Computed properties of Ir5In3 (Cmmm)

The starting structure is a guess, made by putting other elements into a known structure and scaling its cell.

How was it computed?
r2SCAN: meta-GGA DFT (our DFT code), gave the structure
PBEsol: plane-wave DFT (our DFT code), relaxed for itself
PET-OMAD-S: machine-learned potential, relaxed for itself
OFR2: meta-GGA DFT (VASP), at the r2SCAN geometry

Computing times, on virtual CPUs of a shared AMD EPYC server
Method | k-points | One run
r2SCAN (our DFT code) | 7×7×9 | 81 s on 1 CPU
r2SCAN (VASP) | 7×7×9 | not given
PBEsol (our DFT code) | 7×7×9 | 50 s on 1 CPU
OFR2 (VASP) | 7×7×9 | not given
r2SCAN+rVV10 (our DFT code) | 7×7×9 | 40 s on 1 CPU
HSE06 (our DFT code) | 7×7×9 | 50 s on 8 CPUs
HISS (our DFT code) | 7×7×9 | 64 s on 8 CPUs
PET-OMAD-S | n/a | under 1 s on 1 CPU
One run is the wall time to compute the 8-atom cell from scratch, at fixed geometry with those k-points, plus any analysis of its bands, orbitals and charges, which differs between methods.

OFR2 is an orbital-free form of r2SCAN, made for metals, which takes the density's Laplacian in place of the kinetic energy density. The density of states is a broadened average over interpolated bands, and can be 20% or more from the value at the Fermi level itself.

Where are the atoms?
The crystal is orthorhombic (Cmmm). Its primitive cell in extended XYZ format, in Å:
8
Lattice="3.7218 -4.1836 0 3.7218 4.1836 0 0 0 4.1432" pbc="T T T"
In 3.722 0 0
In 3.722 -2.214 2.072
In 3.722 2.214 2.072
Ir 0 0 0
Ir 1.861 2.092 0
Ir 1.861 -2.092 0
Ir 1.894 0 2.072
Ir 5.55 0 2.072

What is known of its stability?
At 0 K, PBEsol finds no imaginary vibration at the zone centre. In r2SCAN it is unstable against its elements.

What does the calculation predict?
Property | Method and value
Formation energy (eV/atom) | r2SCAN gives 0.022, PBEsol gives 0.099, PET-OMAD-S gives 0.081
Bulk modulus (GPa) | PBEsol gives 233, PET-OMAD-S gives 220
Density of states within 0.4 eV of E_F (states/eV per atom) | r2SCAN gives 0.82, PBEsol gives 0.92, OFR2 gives 0.90
Shear modulus (GPa) | PBEsol gives 84, PET-OMAD-S gives 72

The hybrid HISS in our DFT code disagrees on the density of states within 0.4 eV of E_F, giving 0.41 states/eV per atom. The hybrid HSE06 in our DFT code disagrees on the density of states within 0.4 eV of E_F, giving 0.48 states/eV per atom.